Relaxed surfaces of Fe7Mn6 (P-1)

Miller indices refer to the conventional cell with roughly a = 4.8 Å, b = 4.8 Å, c = 7.1 Å, alpha = 90.0°, beta = 104.2°, gamma = 84.8°. A slab's termination, or an adsorbate's site, needn't be the most stable one. Unless it was free, the lattice is the bulk crystal's, which may come from another functional.

A (21-2) slab with O added as an adsorbate (42 Fe, 36 Mn and 1 O atoms, net moment 0.3 μB), relaxed in RPBE with the first 39 atoms held:
79
Lattice="7.6345 0 0 1.1632 10.1585 0 0 0 24.3775" pbc="T T F"
Mn 5.341 2.91 5.816
Mn 4.316 5.239 5.793
Mn 5.509 9.073 5.834
Fe 3.331 1.327 5.914
Fe 0.548 2.022 5.934
Mn 2.47 3.665 5.899
Mn 6.471 6.747 5.869
Fe 2.634 9.975 5.879
Fe 6.342 0.554 5.953
Fe 7.386 4.407 5.986
Fe 1.596 6.006 6.005
Fe 3.471 7.614 6.027
Mn 8.342 8.33 5.958
Fe 0.112 0.141 7.91
Mn 4.814 0.914 7.885
Fe 2.004 1.72 7.923
Mn 6.832 2.501 7.94
Fe 3.946 3.279 7.931
Mn 5.907 4.782 7.892
Fe 3.033 5.632 7.938
Fe 4.949 7.165 7.886
Mn 6.892 8.804 7.879
Mn 4.086 9.554 7.86
Mn 1.098 4.023 7.953
Fe 7.868 6.425 7.963
Fe 2.145 7.948 7.962
Fe 3.455 1.407 9.938
Fe 5.363 2.95 9.9
Fe 2.577 3.724 9.903
Mn 7.312 4.583 9.892
Mn 4.527 5.342 9.911
Fe 1.669 6.08 9.924
Mn 6.406 6.859 9.927
Fe 3.609 7.646 9.942
Mn 6.335 0.559 9.952
Fe 0.664 2.194 9.955
Mn 8.415 8.452 9.981
Fe 5.519 9.219 9.957
Mn 2.678 9.945 9.972
Mn 0.124 0.357 11.918
Mn 4.935 1.124 11.897
Fe 2.1 1.856 11.916
Mn 6.818 2.628 11.912
Fe 4.023 3.423 11.942
Fe 6.955 8.879 11.921
Fe 4.158 9.662 11.937
Mn 1.208 4.213 11.951
Fe 5.948 4.997 11.964
Mn 3.096 5.726 11.958
Mn 7.945 6.485 11.984
Fe 5.038 7.349 11.975
Fe 2.257 8.122 11.983
Fe 6.347 0.788 13.947
Fe 7.398 4.649 13.93
Fe 4.572 5.443 13.948
Mn 6.521 7.05 13.911
Mn 8.421 8.575 13.945
Fe 5.621 9.359 13.945
Mn 1.643 0.003 13.994
Mn 3.534 1.525 14.003
Mn 0.727 2.277 13.985
Fe 5.456 3.134 13.978
Fe 2.669 3.889 13.963
Mn 1.724 6.29 13.966
Fe 3.679 7.802 13.959
Fe 0.092 0.384 15.91
Fe 4.989 1.142 15.943
Mn 6.953 2.779 15.93
Fe 6.047 5.101 15.861
Fe 7.887 6.705 15.88
Fe 7.054 9.089 15.936
Mn 2.094 1.959 16.037
Fe 4.134 3.518 15.967
Mn 1.192 4.369 16.043
Mn 5.172 7.426 15.971
Fe 4.323 9.758 15.965
Mn 3.293 5.955 16.129
Mn 2.3 8.213 16.053
O 2.813 4.404 17.09

A (21-2) slab with O added as an adsorbate (42 Fe, 36 Mn and 1 O atoms), relaxed in RPBE with the first 39 atoms held:
79
Lattice="7.6345 0 0 1.1632 10.1585 0 0 0 24.3775" pbc="T T F"
Mn 5.341 2.91 5.816
Mn 4.316 5.239 5.793
Mn 5.509 9.073 5.834
Fe 3.331 1.327 5.914
Fe 0.548 2.022 5.934
Mn 2.47 3.665 5.899
Mn 6.471 6.747 5.869
Fe 2.634 9.975 5.879
Fe 6.342 0.554 5.953
Fe 7.386 4.407 5.986
Fe 1.596 6.006 6.005
Fe 3.471 7.614 6.027
Mn 8.342 8.33 5.958
Fe 0.112 0.141 7.91
Mn 4.814 0.914 7.885
Fe 2.004 1.72 7.923
Mn 6.832 2.501 7.94
Fe 3.946 3.279 7.931
Mn 5.907 4.782 7.892
Fe 3.033 5.632 7.938
Fe 4.949 7.165 7.886
Mn 6.892 8.804 7.879
Mn 4.086 9.554 7.86
Mn 1.098 4.023 7.953
Fe 7.868 6.425 7.963
Fe 2.145 7.948 7.962
Fe 3.455 1.407 9.938
Fe 5.363 2.95 9.9
Fe 2.577 3.724 9.903
Mn 7.312 4.583 9.892
Mn 4.527 5.342 9.911
Fe 1.669 6.08 9.924
Mn 6.406 6.859 9.927
Fe 3.609 7.646 9.942
Mn 6.335 0.559 9.952
Fe 0.664 2.194 9.955
Mn 8.415 8.452 9.981
Fe 5.519 9.219 9.957
Mn 2.678 9.945 9.972
Mn 0.121 0.355 11.924
Mn 4.941 1.128 11.902
Fe 2.098 1.854 11.924
Mn 6.839 2.623 11.905
Fe 4.009 3.427 11.937
Mn 1.212 4.216 11.948
Fe 6.955 8.878 11.923
Fe 4.164 9.662 11.94
Fe 5.948 4.992 11.96
Mn 3.102 5.73 11.957
Mn 7.931 6.491 11.978
Fe 5.044 7.349 11.978
Fe 2.256 8.127 11.983
Fe 5.471 3.129 13.924
Fe 7.393 4.639 13.923
Mn 1.696 6.306 13.926
Fe 6.344 0.775 13.96
Mn 3.532 1.516 14.008
Mn 0.728 2.273 14.014
Fe 2.662 3.906 13.995
Fe 4.571 5.446 13.95
Mn 6.531 7.048 13.957
Fe 3.683 7.788 13.959
Mn 8.417 8.569 13.952
Fe 5.619 9.35 13.951
Mn 2.808 10.156 13.996
Fe 0.097 0.364 15.923
Mn 6.91 2.75 15.935
Fe 4.139 3.459 15.858
Fe 6.003 5.061 15.852
Fe 7.077 9.045 15.933
Fe 4.996 1.098 15.983
Mn 2.112 1.974 16.043
Fe 7.906 6.654 16.008
Mn 5.149 7.395 16.024
Mn 2.319 8.217 16.048
Fe 4.316 9.748 15.956
Mn 1.172 4.258 16.057
Mn 3.27 5.838 16.084
O 1.624 5.797 17.085

A (21-2) slab with O added as an adsorbate (42 Fe, 36 Mn and 1 O atoms, net moment 1.2 μB), relaxed in RPBE with the first 39 atoms held:
79
Lattice="7.6345 0 0 1.1632 10.1585 0 0 0 24.3775" pbc="T T F"
Mn 5.341 2.91 5.816
Mn 4.316 5.239 5.793
Mn 5.509 9.073 5.834
Fe 3.331 1.327 5.914
Fe 0.548 2.022 5.934
Mn 2.47 3.665 5.899
Mn 6.471 6.747 5.869
Fe 2.634 9.975 5.879
Fe 6.342 0.554 5.953
Fe 7.386 4.407 5.986
Fe 1.596 6.006 6.005
Fe 3.471 7.614 6.027
Mn 8.342 8.33 5.958
Fe 0.112 0.141 7.91
Mn 4.814 0.914 7.885
Fe 2.004 1.72 7.923
Mn 6.832 2.501 7.94
Fe 3.946 3.279 7.931
Mn 5.907 4.782 7.892
Fe 3.033 5.632 7.938
Fe 4.949 7.165 7.886
Mn 6.892 8.804 7.879
Mn 4.086 9.554 7.86
Mn 1.098 4.023 7.953
Fe 7.868 6.425 7.963
Fe 2.145 7.948 7.962
Fe 3.455 1.407 9.938
Fe 5.363 2.95 9.9
Fe 2.577 3.724 9.903
Mn 7.312 4.583 9.892
Mn 4.527 5.342 9.911
Fe 1.669 6.08 9.924
Mn 6.406 6.859 9.927
Fe 3.609 7.646 9.942
Mn 6.335 0.559 9.952
Fe 0.664 2.194 9.955
Mn 8.415 8.452 9.981
Fe 5.519 9.219 9.957
Mn 2.678 9.945 9.972
Mn 0.12 0.358 11.924
Mn 4.942 1.132 11.902
Fe 2.101 1.853 11.923
Mn 6.838 2.624 11.902
Fe 4.008 3.426 11.941
Fe 6.948 8.885 11.918
Fe 4.166 9.667 11.936
Mn 1.223 4.211 11.955
Fe 5.94 4.996 11.961
Mn 3.098 5.732 11.974
Mn 7.949 6.479 11.98
Fe 5.05 7.345 11.961
Fe 2.253 8.124 11.975
Fe 5.47 3.12 13.917
Fe 7.386 4.642 13.911
Mn 6.534 7.047 13.895
Fe 3.691 7.788 13.926
Mn 8.409 8.572 13.912
Fe 6.336 0.773 13.97
Mn 3.534 1.494 14.018
Mn 0.732 2.259 14.002
Fe 2.68 3.905 14.012
Fe 4.577 5.443 13.977
Mn 1.727 6.288 14.004
Fe 5.606 9.339 13.955
Mn 2.804 10.151 13.987
Fe 0.132 0.35 15.913
Mn 6.903 2.712 15.919
Fe 4.15 3.455 15.858
Fe 6.025 5.028 15.858
Fe 7.854 6.667 15.869
Fe 7.09 9.054 15.923
Fe 4.951 1.075 16.001
Mn 2.141 1.979 16.039
Mn 1.141 4.304 16.013
Mn 5.253 7.352 15.998
Mn 2.219 8.161 15.979
Fe 4.258 9.68 16.002
Mn 3.298 5.874 16.269
O 3.7 7.714 17.078

A (21-2) slab (42 Fe and 36 Mn atoms, net moment 0.1 μB), relaxed in RPBE with the first 39 atoms held:
78
Lattice="7.6345 0 0 1.1632 10.1585 0 0 0 24.3775" pbc="T T F"
Mn 5.341 2.91 5.816
Mn 4.316 5.239 5.793
Mn 5.509 9.073 5.834
Fe 3.331 1.327 5.914
Fe 0.548 2.022 5.934
Mn 2.47 3.665 5.899
Mn 6.471 6.747 5.869
Fe 2.634 9.975 5.879
Fe 6.342 0.554 5.953
Fe 7.386 4.407 5.986
Fe 1.596 6.006 6.005
Fe 3.471 7.614 6.027
Mn 8.342 8.33 5.958
Fe 0.112 0.141 7.91
Mn 4.814 0.914 7.885
Fe 2.004 1.72 7.923
Mn 6.832 2.501 7.94
Fe 3.946 3.279 7.931
Mn 5.907 4.782 7.892
Fe 3.033 5.632 7.938
Fe 4.949 7.165 7.886
Mn 6.892 8.804 7.879
Mn 4.086 9.554 7.86
Mn 1.098 4.023 7.953
Fe 7.868 6.425 7.963
Fe 2.145 7.948 7.962
Fe 3.455 1.407 9.938
Fe 5.363 2.95 9.9
Fe 2.577 3.724 9.903
Mn 7.312 4.583 9.892
Mn 4.527 5.342 9.911
Fe 1.669 6.08 9.924
Mn 6.406 6.859 9.927
Fe 3.609 7.646 9.942
Mn 6.335 0.559 9.952
Fe 0.664 2.194 9.955
Mn 8.415 8.452 9.981
Fe 5.519 9.219 9.957
Mn 2.678 9.945 9.972
Mn 0.123 0.359 11.92
Mn 4.941 1.136 11.905
Fe 2.098 1.861 11.919
Mn 6.837 2.625 11.897
Fe 4.014 3.435 11.936
Fe 6.954 8.885 11.924
Fe 4.163 9.674 11.938
Mn 1.213 4.222 11.952
Fe 5.952 4.999 11.954
Mn 3.092 5.739 11.967
Mn 7.942 6.497 11.984
Fe 5.043 7.353 11.976
Fe 2.257 8.129 11.978
Fe 5.476 3.132 13.926
Fe 7.384 4.66 13.918
Fe 4.59 5.45 13.936
Mn 6.521 7.065 13.926
Fe 3.675 7.803 13.947
Mn 8.424 8.579 13.938
Mn 1.642 0.01 13.989
Fe 6.351 0.78 13.961
Mn 3.527 1.532 14.018
Mn 0.722 2.283 13.994
Fe 2.675 3.918 13.99
Mn 1.715 6.298 13.977
Fe 5.614 9.367 13.953
Fe 0.118 0.373 15.924
Mn 6.925 2.755 15.929
Fe 4.14 3.476 15.861
Fe 6.024 5.082 15.875
Fe 7.873 6.683 15.885
Fe 7.072 9.067 15.941
Fe 4.988 1.117 15.983
Mn 2.104 2.008 16.035
Mn 1.16 4.34 16.003
Mn 5.158 7.426 15.973
Fe 4.293 9.762 15.964
Mn 3.315 5.856 16.08
Mn 2.284 8.18 16.059
